Relaxed structures: Ga(010) on YOF(0001) (rhombohedral oxyfluoride structure)

The metal film is strained to fit the substrate, and the learned potential PET-MAD placed it. DFT then relaxed the substrate's upper half and the film's two nearest planes, with the rest of the film rigid.

The strained film alone (36 Ga atoms), relaxed in r2SCAN+rVV10:
36
Lattice="5.679 3.2788 0 -1.893 9.8363 0 0 0 33.7858" pbc="T T F"
Ga 1.257 1.489 18.99
Ga -0.043 5.042 18.961
Ga 3.793 10.198 19.145
Ga 2.532 5.771 19.371
Ga 1.217 9.543 19.567
Ga 4.552 4.271 20.145
Ga 1.973 3.512 20.508
Ga 3.105 8.014 20.499
Ga -1.174 9.021 20.553
Ga 0.581 7.087 20.673
Ga 1.97 11.651 20.8
Ga -0.518 3.354 21.034
Ga 2.139 4.176 23.013
Ga 4.763 5.072 23.013
Ga 0.346 6.165 23.013
Ga 3.401 8.548 23.013
Ga -1.017 9.641 23.013
Ga 1.608 10.537 23.013
Ga 1.507 1.99 24.438
Ga 4.132 2.886 24.438
Ga -0.285 3.979 24.438
Ga 2.77 6.362 24.438
Ga 0.977 8.351 24.438
Ga 4.032 10.734 24.438
Ga 1.293 1.247 26.795
Ga 4.347 3.63 26.795
Ga -0.07 4.723 26.795
Ga 2.555 5.619 26.795
Ga 1.192 9.095 26.795
Ga 3.817 9.99 26.795
Ga 1.924 3.433 28.219
Ga 4.978 5.816 28.219
Ga 0.561 6.909 28.219
Ga 3.186 7.805 28.219
Ga -1.231 8.898 28.219
Ga 1.823 11.28 28.219

The substrate's slab alone (20 F, 20 O and 20 Y atoms), relaxed in r2SCAN+rVV10:
60
Lattice="5.679 3.2788 0 -1.893 9.8363 0 0 0 33.7858" pbc="T T F"
F 1.892 3.277 5.5
F 5.678 3.277 5.5
F -0.001 6.556 5.5
F 3.785 6.556 5.5
F 1.892 9.835 5.5
Y 1.892 1.092 6.562
Y -0.001 4.37 6.562
Y 3.786 4.37 6.562
Y 1.892 7.649 6.562
Y 3.785 10.928 6.562
O -0.001 2.185 7.127
O 3.785 2.185 7.127
O 1.892 5.463 7.127
O -0.001 8.742 7.127
O 3.785 8.742 7.127
O 1.893 1.092 8.813
O 0 4.371 8.813
O 3.786 4.371 8.813
O 1.893 7.65 8.813
O 3.786 10.928 8.813
Y 0 2.185 9.375
Y 3.786 2.185 9.375
Y 1.893 5.464 9.375
Y 0 8.743 9.375
Y 3.786 8.743 9.375
F 0 0 10.426
F 1.893 3.279 10.426
F 0 6.557 10.426
F 3.786 6.558 10.426
F 1.893 9.836 10.426
F 0 2.186 11.783
F 3.786 2.186 11.783
F 1.893 5.465 11.783
F 0 8.743 11.783
F 3.786 8.743 11.783
Y 0 -0.001 12.832
Y 1.893 3.278 12.832
Y 0 6.557 12.832
Y 3.786 6.557 12.832
Y 1.893 9.836 12.832
O 1.893 1.092 13.394
O 0 4.371 13.394
O 3.785 4.371 13.394
O 1.893 7.65 13.394
O 3.785 10.929 13.394
O 1.892 3.278 15.077
O 5.678 3.278 15.077
O -0.001 6.556 15.077
O 3.785 6.556 15.077
O 1.892 9.835 15.077
Y 1.892 1.092 15.643
Y -0.001 4.371 15.643
Y 3.785 4.371 15.643
Y 1.892 7.649 15.643
Y 3.785 10.928 15.643
F -0.001 2.185 16.704
F 3.785 2.185 16.704
F 1.892 5.464 16.704
F -0.001 8.742 16.704
F 3.785 8.742 16.704

The strained film alone (36 Ga atoms), relaxed in r2SCAN+rVV10:
36
Lattice="5.679 3.2788 0 -1.893 9.8363 0 0 0 33.7858" pbc="T T F"
Ga 0.845 1.21 19.011
Ga 3.983 3.812 19.016
Ga -0.434 4.905 19.016
Ga 2.107 5.581 19.011
Ga 0.828 9.276 19.016
Ga 3.369 9.953 19.011
Ga 1.469 3.401 20.381
Ga 4.621 5.992 20.383
Ga 0.204 7.085 20.383
Ga 2.731 7.772 20.381
Ga -1.686 8.865 20.381
Ga 1.466 11.456 20.383
Ga 1.74 4.248 22.759
Ga 4.365 5.144 22.759
Ga -0.052 6.237 22.759
Ga 3.002 8.619 22.759
Ga -1.415 9.712 22.759
Ga 1.21 10.608 22.759
Ga 1.109 2.062 24.184
Ga 3.734 2.958 24.184
Ga -0.683 4.051 24.184
Ga 2.371 6.434 24.184
Ga 0.579 8.423 24.184
Ga 3.633 10.805 24.184
Ga 0.894 1.319 26.541
Ga 3.948 3.701 26.541
Ga -0.469 4.794 26.541
Ga 2.156 5.69 26.541
Ga 0.793 9.166 26.541
Ga 3.418 10.062 26.541
Ga 1.525 3.504 27.966
Ga 4.579 5.887 27.966
Ga 0.162 6.98 27.966
Ga 2.787 7.876 27.966
Ga -1.63 8.969 27.966
Ga 1.424 11.352 27.966
